Relaxed surfaces of Zn8Li16Al16Se37S2 (P1)

Miller indices refer to the conventional cell with roughly a = 12.9 Å, b = 12.7 Å, c = 10.9 Å, alpha = 90.2°, beta = 90.1°, gamma = 90.8°. A slab's termination, or an adsorbate's site, needn't be the most stable one. Unless it was free, the lattice is the bulk crystal's, which may come from another functional.

A (011) slab (32 Al, 32 Li, 4 S, 74 Se and 16 Zn atoms), relaxed in r2SCAN+rVV10 with the first 75 atoms held:
158
Lattice="12.8829 0 0 0.1404 16.7568 0 0 0 30.326" pbc="T T F"
Li 3.886 1.975 11.315
Li 10.377 10.389 11.346
Se 3.174 8.119 11.458
Li 8.978 14.044 11.698
Se 9.898 16.465 11.703
Li 2.608 5.696 11.798
Se 1.872 11.731 11.897
Se 8.283 3.322 11.99
Al 1.262 9.437 12.003
Al 7.759 0.958 12.159
Se 0.701 15.42 12.364
Se 7.17 7.011 12.504
Al 6.402 4.756 12.617
Al 12.949 13.135 12.593
Se 12.315 2.373 12.79
Se 5.916 10.792 12.796
Li 5.157 8.429 12.975
Se 4.559 14.493 13.125
Se 10.983 6.238 13.171
Li 10.344 3.823 13.363
Li 3.876 12.107 13.354
Se 3.105 1.447 13.63
Se 9.615 9.812 13.662
Zn 11.869 16.662 13.707
Zn 2.643 15.878 13.759
Al 9.068 7.498 13.874
Se 8.435 13.51 14.055
Al 1.307 2.814 14.238
Se 1.912 5.119 14.152
Al 7.776 11.252 14.228
Se 0.676 8.891 14.274
Se 7.115 0.433 14.389
Zn 6.481 14.81 14.596
Li 12.842 6.542 14.809
Se 12.26 12.697 14.803
Se 5.766 4.264 14.867
Li 5.095 1.842 15.017
Li 11.633 10.312 15.041
Se 4.366 7.891 15.285
Al 3.849 5.56 15.484
Li 10.387 14.16 15.46
Se 9.704 3.274 15.68
Se 3.24 11.56 15.702
Al 2.492 9.299 15.781
Zn 8.658 1.209 16.038
Se 1.972 15.348 16.071
Zn 12.572 16.649 16.094
Se 8.522 6.948 16.153
Zn 1.308 12.961 16.212
Li 7.701 4.59 16.434
Se 0.49 2.28 16.456
Se 7.092 10.668 16.451
Li 6.446 8.269 16.662
Se 5.72 14.387 16.895
S 12.063 5.892 17.006
Al 11.512 3.68 17.147
Zn 5.174 12.026 17.167
Se 4.479 1.263 17.375
Se 10.951 9.574 17.412
Al 3.87 15.76 17.507
Se 3.284 5.046 17.743
Al 10.357 7.232 17.651
Se 9.708 13.369 17.725
Li 2.514 2.675 17.894
Zn 8.983 11.078 17.937
Se 1.826 8.747 18.018
Se 8.228 0.379 18.191
Li 1.172 6.337 18.284
Li 7.722 14.733 18.386
S 6.867 3.904 18.593
Se 0.546 12.374 18.578
Se 12.26 16.046 18.737
Al 6.354 1.693 18.817
Al 12.874 10.035 18.783
Se 5.892 7.571 19.001
Li 7.119 1.851 6.815
Se 4.649 1.164 6.888
Se 9.976 12.848 7.156
Se 3.281 4.693 7.321
Li 7.888 6.287 7.548
Se 2.146 8.347 7.72
Se 7.304 3.936 7.937
Se 8.192 16.51 7.92
Se 0.749 12.209 7.985
Al 3.171 2.528 8.07
Li 8.021 14.055 8.16
Zn 1.811 6.13 8.546
Se 5.81 7.373 8.549
Zn 9.194 11.226 8.46
S 11.991 15.607 8.576
Al 5.81 16.595 8.573
Zn 0.671 9.982 8.684
Al 11.707 13.37 8.8
Zn 5.358 5.031 8.884
Se 10.89 2.403 9.023
Se 4.689 10.991 9.002
Se 4.061 14.936 8.998
Se 9.803 6.251 9.325
Al 4.013 8.731 9.261
Al 10.158 0.097 9.367
Li 2.734 12.479 9.544
Zn 8.993 3.94 9.65
Se 1.834 1.605 9.737
Li 1.208 15.878 9.843
Se 8.313 9.896 10.02
Li 7.738 7.467 10.163
S 7.126 13.486 10.337
Se 0.5 5.226 10.356
Al 12.761 2.847 10.478
Se 12.27 8.973 10.556
Al 6.446 11.316 10.56
Se 5.798 0.432 10.904
Al 11.48 6.671 10.876
Se 11.086 12.767 11.044
Al 5.362 14.78 10.956
Se 4.621 4.355 11.093
Al 5.188 5.292 19.155
Se 10.937 3.055 19.364
Al 11.255 13.919 19.423
Se 4.604 11.479 19.462
Li 3.928 9.113 19.6
Se 3.164 15.236 19.701
Li 10.232 0.53 19.817
Se 9.632 6.746 19.884
Se 1.674 2.104 20.113
Li 8.883 4.254 20.115
Se 8.332 10.425 20.194
Li 2.559 12.8 20.188
Al 1.203 16.527 20.316
Al 7.67 8.163 20.515
Se 0.624 5.685 20.589
Se 7.09 14.153 20.697
Zn 11.829 7.294 20.769
Al 12.7 3.34 21.031
Al 6.419 11.856 20.966
Al 9.387 14.838 21.016
Se 5.721 1.155 21.088
Se 12.266 9.62 21.105
Li 5.111 15.462 21.25
Se 4.429 4.789 21.403
Zn 2.66 6.409 21.499
Li 3.535 2.393 21.68
Se 10.834 12.962 21.685
Al 1.558 10.168 21.999
Al 7.78 1.691 22.1
Se 3.247 8.572 22.1
Zn 6.616 5.395 22.291
Se 9.375 0.087 22.466
Li 8.874 11.512 22.536
Se 0.795 16.052 22.514
Se 8.362 3.851 22.608
Se 2.089 12.217 22.649
Li 0.129 13.725 22.615
Se 7.301 7.601 22.749
Li 11.815 0.938 23.127
Se 12.134 3.329 23.189
Li 5.495 9.307 23.162
Se 6.452 11.507 23.236

A (1-11) slab (32 Al, 32 Li, 4 S, 74 Se and 16 Zn atoms), relaxed in r2SCAN+rVV10 with the first 69 atoms held:
158
Lattice="16.7103 0 0 -7.1991 15.2652 0 0 0 28.5359" pbc="T T F"
Li -4.313 9.234 11.239
Se -4.709 11.737 11.245
Al 7.583 1.586 11.325
Se 4.649 6.991 11.522
Se 9.217 14.447 11.497
Li 4.917 4.502 11.67
Al 9.704 12.081 11.742
Se 13.725 2.038 11.841
Se 1.737 9.758 11.891
Li 2.201 7.307 12.034
Al 6.935 15.013 12.082
Se 10.995 5.13 12.172
Se -1.073 12.482 12.322
Li 11.348 2.584 12.389
Se 3.378 0.049 12.481
Li -0.63 10.073 12.609
Li 8.571 5.395 12.735
Se 8.249 7.887 12.696
Al -3.331 12.991 12.759
Se 0.728 3.011 12.94
Se 5.387 10.559 13.038
Li 1.044 0.563 13.116
Al 5.907 8.221 13.14
Se 2.694 13.355 13.199
Se -2.122 5.895 13.278
Li 15.013 3.394 13.436
Al 3.059 10.955 13.401
Se 7.148 1.006 13.596
Se 12.018 8.706 13.747
Al 12.298 6.321 13.76
Zn 0.258 13.857 13.779
S 9.217 11.366 13.856
Se 4.368 3.884 14.016
Li 4.738 1.421 14.076
Al 9.666 9.164 14.129
Se 6.488 14.29 14.31
Se 1.631 6.575 14.351
Al 2.067 4.248 14.51
Li 6.938 11.836 14.52
Se 10.829 1.908 14.744
Li 4.065 14.74 14.848
Se 7.985 4.665 15.046
Zn -0.629 6.651 14.982
Se -3.917 12.313 14.968
Zn 8.504 2.271 15.229
Zn -2.763 10.106 15.249
Se 5.335 7.453 15.327
Li 10.391 12.705 15.478
Se -6.678 15.212 15.479
Al 5.692 5.092 15.601
Se 2.297 10.389 15.632
Se 14.484 2.668 15.787
Al 14.914 0.315 15.907
Li 2.95 7.956 15.905
Zn -0.411 10.524 15.943
Se 11.76 5.504 15.982
Se -0.256 13.143 16.099
Al 12.179 3.106 16.236
Se 4.136 0.731 16.394
Se 9.062 8.423 16.361
S 1.499 3.507 16.59
Zn 9.37 5.923 16.612
Zn -2.63 13.595 16.589
Se 6.04 11.216 16.785
Al 1.884 1.303 16.905
Li 6.599 8.777 17.022
Se 3.35 13.939 17.118
Se -1.312 6.447 17.212
Al 3.705 11.585 17.248
Se -2.413 8.274 6.905
Se 11.408 10.82 7
Se 12.959 1.683 7.683
Se 3.866 6.335 7.694
Se 1.04 9.27 7.921
Li 3.712 3.946 7.988
Al 12.386 8.924 7.955
Li -1.228 6.53 8.193
Se -1.7 11.955 8.157
Se 10.197 4.591 8.35
Al -1.22 9.767 8.523
Zn 9.778 10.888 8.523
Se -4.481 14.913 8.543
Li 10.669 2.152 8.638
Zn 1.9 7.213 8.596
Se 7.415 7.214 8.604
Se 4.699 9.924 8.775
Li -3.963 12.443 8.799
Se -0.112 2.47 9.028
Zn 5.563 15.168 8.988
Al 5.1 7.676 9.238
Se 2.083 12.883 9.165
Al 8.189 5.189 9.34
Se 13.822 5.139 9.429
Zn 0.767 0.336 9.587
Zn 14.204 2.679 9.555
S 11.176 7.981 9.589
Zn 2.461 10.497 9.606
Se 6.282 0.517 9.681
Al 11.601 5.747 9.914
Li -0.397 13.157 9.866
Al 3.988 0.692 10.249
Se 3.476 3.086 10.229
Se 8.291 10.938 10.209
Se 0.725 5.963 10.338
Li 8.81 8.452 10.307
Li 5.756 11.05 10.587
Al 1.191 3.613 10.669
Se -1.905 8.923 10.708
Se 5.485 13.641 10.689
Se 9.905 1.141 10.816
Al 2.991 14.014 10.924
Zn -1.608 6.58 10.992
Se 7.276 4 11.114
Se 7.867 1.442 17.436
Li -0.823 3.95 17.418
Se -4.009 9.374 17.489
Se 9.708 12.001 17.741
Se 5.17 4.388 17.778
Li 13.032 6.864 17.772
Al 1.056 14.328 17.795
Al 10.399 9.748 17.919
Zn 5.55 1.962 17.98
Se 7.148 14.802 18.107
Li 2.797 4.823 18.176
Se 2.34 7.297 18.231
Se -0.451 10.074 18.442
Al 7.401 12.421 18.394
Se 11.756 2.557 18.507
Li 11.932 0.08 18.615
Al -0.004 7.763 18.704
Se -3.085 12.895 18.844
Li 9.361 2.803 18.885
Se 8.855 5.32 18.929
Se 1.398 0.67 19.195
Al 3.808 8.807 19.204
Li -5.436 13.322 19.219
Al -2.754 10.572 19.27
Li 6.455 5.595 19.423
Se 5.962 8.008 19.489
Se 3.311 11.003 19.55
Li 15.674 1.046 19.605
Al 10.388 6.799 19.822
Se -1.529 3.422 19.864
Li 0.84 11.564 19.994
Se 0.825 13.983 20.053
Al 2.967 2.126 20.155
Se 12.517 6.111 20.164
Se 9.823 9.058 20.182
Zn 7.436 9.764 20.151
Li -1.581 14.344 20.186
Se 5.157 1.603 20.406
Al 0.107 4.875 20.444
Se 7.095 11.986 20.652
Al 12.611 3.509 20.757
Se 2.373 4.307 20.755
S -0.273 7.01 20.817
Li -2.605 7.771 21.257
Se -3.027 10.111 21.451

A (1-10) slab (32 Al, 32 Li, 4 S, 74 Se and 16 Zn atoms), relaxed in r2SCAN+rVV10 with the first 111 atoms held:
158
Lattice="10.8814 0 0 0.0584 17.9857 0 0 0 34.8152" pbc="T T F"
Se 1.375 17.063 11.335
Se 7.09 17.085 11.326
Se 6.923 7.796 11.407
Se 1.633 8.022 11.372
Li 0.243 12.439 11.422
Al 5.612 12.612 11.4
Li 5.56 3.575 11.493
Zn 0.526 3.799 11.508
Li 8.487 0.905 12.165
Se 4.207 14.373 12.21
Li 2.909 0.792 12.307
Se 9.653 5.237 12.257
Al 2.949 9.787 12.313
Li 8.331 9.765 12.297
Se 9.741 14.344 12.409
S 4.223 5.331 12.501
Se 7.001 2.586 13.248
Se 1.619 2.666 13.249
Al 5.575 6.994 13.218
Li 0.171 7.13 13.217
Se 6.952 11.755 13.197
Li 5.718 16.142 13.16
Se 1.654 11.535 13.307
Al 0.207 16.184 13.268
Se 4.329 8.869 14.029
Se 9.749 17.903 14.112
Al 2.954 4.406 14.154
Zn 8.261 4.415 14.179
Se 9.745 8.967 14.198
Li 3.083 13.375 14.225
Al 8.374 13.389 14.154
Se 4.349 17.939 14.22
Se 1.646 15.284 14.949
Al 5.662 1.764 15.007
Se 1.582 6.168 15.048
Se 6.942 6.284 15.031
Al 0.219 10.69 15.014
Li 0.203 1.747 15.087
Li 5.584 10.804 15.077
Se 7.036 15.136 15.13
Se 4.279 3.494 15.911
Li 2.9 8.074 15.917
Zn 8.328 8.088 15.933
Se 9.718 12.449 15.91
Al 3.003 16.989 15.949
Se 9.731 3.666 16.002
Zn 8.418 17.091 15.953
S 4.328 12.565 16.135
Se 6.969 0.91 16.827
Li 0.219 14.355 16.786
Se 1.592 0.717 16.921
Al 0.212 5.428 16.853
Li 5.563 5.384 16.902
Se 6.976 9.861 16.91
Se 1.555 9.959 16.898
Al 5.693 14.192 16.918
Se 4.375 16.029 17.678
Li 2.877 2.683 17.798
Zn 8.4 2.662 17.782
Se 9.739 7.212 17.755
Se 4.216 7.273 17.85
Al 2.994 11.705 17.779
Se 9.736 16.177 17.881
Zn 8.806 11.119 18.073
Se 7.161 13.332 18.649
Se 1.62 13.445 18.6
Al 0.21 0.001 18.728
Se 6.989 4.457 18.725
Se 1.527 4.621 18.669
Al 5.661 8.98 18.692
Zn 10.608 9.513 18.68
Li 5.626 17.97 18.67
Se 9.746 1.736 19.544
Se 4.307 10.778 19.529
Zn 8.292 6.339 19.572
Al 2.802 6.427 19.563
Al 8.325 15.205 19.6
Se 4.279 1.889 19.71
Li 3.053 15.218 19.655
Se 1.339 8.191 20.44
Se 7.054 8.213 20.431
Li 0.207 3.567 20.528
Al 5.576 3.74 20.506
Se 6.946 16.909 20.513
Se 1.655 17.135 20.478
Li 5.582 12.689 20.598
Zn 0.548 12.913 20.613
Se 4.171 5.501 21.315
Li 8.509 10.019 21.27
Al 2.913 0.915 21.419
Li 8.295 0.893 21.402
Li 2.931 9.906 21.412
Se 9.675 14.35 21.362
Se 9.705 5.472 21.515
S 4.246 14.445 21.606
Se 6.915 2.883 22.302
Li 5.682 7.27 22.266
Al 5.597 16.108 22.323
Li 0.193 16.244 22.322
Se 1.618 2.663 22.413
Al 0.17 7.312 22.373
Se 7.023 11.7 22.354
Se 1.641 11.78 22.354
Se 4.351 17.983 23.134
Se 9.713 9.031 23.218
Se 9.709 0.095 23.303
Li 3.047 4.503 23.33
Al 8.338 4.517 23.259
Se 4.313 9.067 23.326
Al 2.976 13.52 23.26
Zn 8.284 13.529 23.284
S 4.275 3.364 7.062
Li 1.458 6.049 8.094
Al 5.049 4.937 8.447
Se 3.926 6.98 8.395
Se 4.001 15.828 8.673
Se 9.818 7.085 8.768
Al 3.348 3.042 9.02
Se 1.118 3.792 9.26
Se 1.033 13.528 9.33
Se 7.139 4.327 9.423
Zn 9.571 13.001 9.479
Se 7.135 13.373 9.472
Li 5.242 8.652 9.677
Al 5.088 17.292 10.046
Al 10.723 8.755 10.074
Se 9.542 10.687 10.338
Al 8.319 6.083 10.425
Al 2.5 15.158 10.409
Se 4.398 1.501 10.509
Li 3.036 5.84 10.462
Se 4.225 10.837 10.554
Zn 7.94 15.011 10.9
Al 0.207 1.841 24.129
Se 1.528 6.382 24.109
Al 5.636 10.9 24.069
Li 5.791 1.643 24.166
Se 6.899 15.36 24.193
Se 6.899 6.1 24.334
Se 1.644 15.298 24.308
Li 0.319 10.762 24.433
Zn 7.822 8.283 24.531
Al 2.475 8.442 24.674
Se 9.889 3.756 24.96
Zn 8.15 17.302 24.973
Se 4.358 12.679 25.057
Li 2.991 17.337 25.081
Se 9.545 12.582 25.197
Al 10.639 14.55 25.466
Zn 7.827 2.807 25.715
Li 7.031 12.703 25.847
Se 1.599 1.278 26.028
Se 6.769 10.039 25.956
Se 6.787 0.819 26.291
Se 1.729 9.718 26.355
Zn 0.118 17.673 26.388
Li 4.052 10.518 26.46
Se 9.552 16.017 26.927

A (1-10) slab (32 Al, 32 Li, 4 S, 74 Se and 16 Zn atoms), relaxed in r2SCAN+rVV10 with the first 111 atoms held:
158
Lattice="10.8814 0 0 0.0584 17.9857 0 0 0 34.8152" pbc="T T F"
Se 1.375 17.063 11.335
Se 7.09 17.085 11.326
Se 6.923 7.796 11.407
Se 1.633 8.022 11.372
Li 0.243 12.439 11.422
Al 5.612 12.612 11.4
Li 5.56 3.575 11.493
Zn 0.526 3.799 11.508
Li 8.487 0.905 12.165
Se 4.207 14.373 12.21
Li 2.909 0.792 12.307
Se 9.653 5.237 12.257
Al 2.949 9.787 12.313
Li 8.331 9.765 12.297
Se 9.741 14.344 12.409
S 4.223 5.331 12.501
Se 7.001 2.586 13.248
Se 1.619 2.666 13.249
Al 5.575 6.994 13.218
Li 0.171 7.13 13.217
Se 6.952 11.755 13.197
Li 5.718 16.142 13.16
Se 1.654 11.535 13.307
Al 0.207 16.184 13.268
Se 4.329 8.869 14.029
Se 9.749 17.903 14.112
Al 2.954 4.406 14.154
Zn 8.261 4.415 14.179
Se 9.745 8.967 14.198
Li 3.083 13.375 14.225
Al 8.374 13.389 14.154
Se 4.349 17.939 14.22
Se 1.646 15.284 14.949
Al 5.662 1.764 15.007
Se 1.582 6.168 15.048
Se 6.942 6.284 15.031
Al 0.219 10.69 15.014
Li 0.203 1.747 15.087
Li 5.584 10.804 15.077
Se 7.036 15.136 15.13
Se 4.279 3.494 15.911
Li 2.9 8.074 15.917
Zn 8.328 8.088 15.933
Se 9.718 12.449 15.91
Al 3.003 16.989 15.949
Se 9.731 3.666 16.002
Zn 8.418 17.091 15.953
S 4.328 12.565 16.135
Se 6.969 0.91 16.827
Li 0.219 14.355 16.786
Se 1.592 0.717 16.921
Al 0.212 5.428 16.853
Li 5.563 5.384 16.902
Se 6.976 9.861 16.91
Se 1.555 9.959 16.898
Al 5.693 14.192 16.918
Se 4.375 16.029 17.678
Li 2.877 2.683 17.798
Zn 8.4 2.662 17.782
Se 9.739 7.212 17.755
Se 4.216 7.273 17.85
Al 2.994 11.705 17.779
Se 9.736 16.177 17.881
Zn 8.806 11.119 18.073
Se 7.161 13.332 18.649
Se 1.62 13.445 18.6
Al 0.21 0.001 18.728
Se 6.989 4.457 18.725
Se 1.527 4.621 18.669
Al 5.661 8.98 18.692
Zn 10.608 9.513 18.68
Li 5.626 17.97 18.67
Se 9.746 1.736 19.544
Se 4.307 10.778 19.529
Zn 8.292 6.339 19.572
Al 2.802 6.427 19.563
Al 8.325 15.205 19.6
Se 4.279 1.889 19.71
Li 3.053 15.218 19.655
Se 1.339 8.191 20.44
Se 7.054 8.213 20.431
Li 0.207 3.567 20.528
Al 5.576 3.74 20.506
Se 6.946 16.909 20.513
Se 1.655 17.135 20.478
Li 5.582 12.689 20.598
Zn 0.548 12.913 20.613
Se 4.171 5.501 21.315
Li 8.509 10.019 21.27
Al 2.913 0.915 21.419
Li 8.295 0.893 21.402
Li 2.931 9.906 21.412
Se 9.675 14.35 21.362
Se 9.705 5.472 21.515
S 4.246 14.445 21.606
Se 6.915 2.883 22.302
Li 5.682 7.27 22.266
Al 5.597 16.108 22.323
Li 0.193 16.244 22.322
Se 1.618 2.663 22.413
Al 0.17 7.312 22.373
Se 7.023 11.7 22.354
Se 1.641 11.78 22.354
Se 4.351 17.983 23.134
Se 9.713 9.031 23.218
Se 9.709 0.095 23.303
Li 3.047 4.503 23.33
Al 8.338 4.517 23.259
Se 4.313 9.067 23.326
Al 2.976 13.52 23.26
Zn 8.284 13.529 23.284
S 4.275 3.36 7.065
Li 1.455 6.042 8.101
Al 5.045 4.935 8.45
Se 3.926 6.98 8.389
Se 4.002 15.828 8.674
Se 9.815 7.084 8.769
Al 3.346 3.046 9.024
Se 1.11 3.779 9.258
Se 1.035 13.526 9.33
Se 7.136 4.327 9.424
Zn 9.572 13 9.477
Se 7.135 13.372 9.472
Li 5.241 8.651 9.676
Al 5.091 17.295 10.041
Al 10.721 8.753 10.075
Se 9.541 10.686 10.336
Al 8.317 6.083 10.426
Al 2.5 15.158 10.41
Se 4.399 1.5 10.509
Li 3.043 5.842 10.459
Se 4.226 10.836 10.555
Zn 7.939 15.01 10.9
Al 0.197 1.851 24.131
Se 1.532 6.387 24.109
Al 5.635 10.902 24.069
Li 5.805 1.636 24.18
Se 6.898 15.354 24.191
Se 6.895 6.111 24.322
Se 1.648 15.298 24.303
Li 0.321 10.759 24.434
Zn 7.834 8.278 24.542
Al 2.496 8.43 24.69
Se 9.866 3.748 24.962
Zn 8.146 17.3 24.968
Se 4.36 12.679 25.059
Li 2.983 17.348 25.084
Se 9.553 12.579 25.189
Al 10.645 14.549 25.465
Zn 7.759 2.857 25.758
Li 7.042 12.701 25.845
Se 1.583 1.282 26.031
Se 6.774 10.036 25.951
Se 6.798 0.797 26.304
Se 1.735 9.714 26.357
Zn 0.072 17.7 26.366
Li 4.054 10.527 26.467
Se 9.562 16.004 26.931
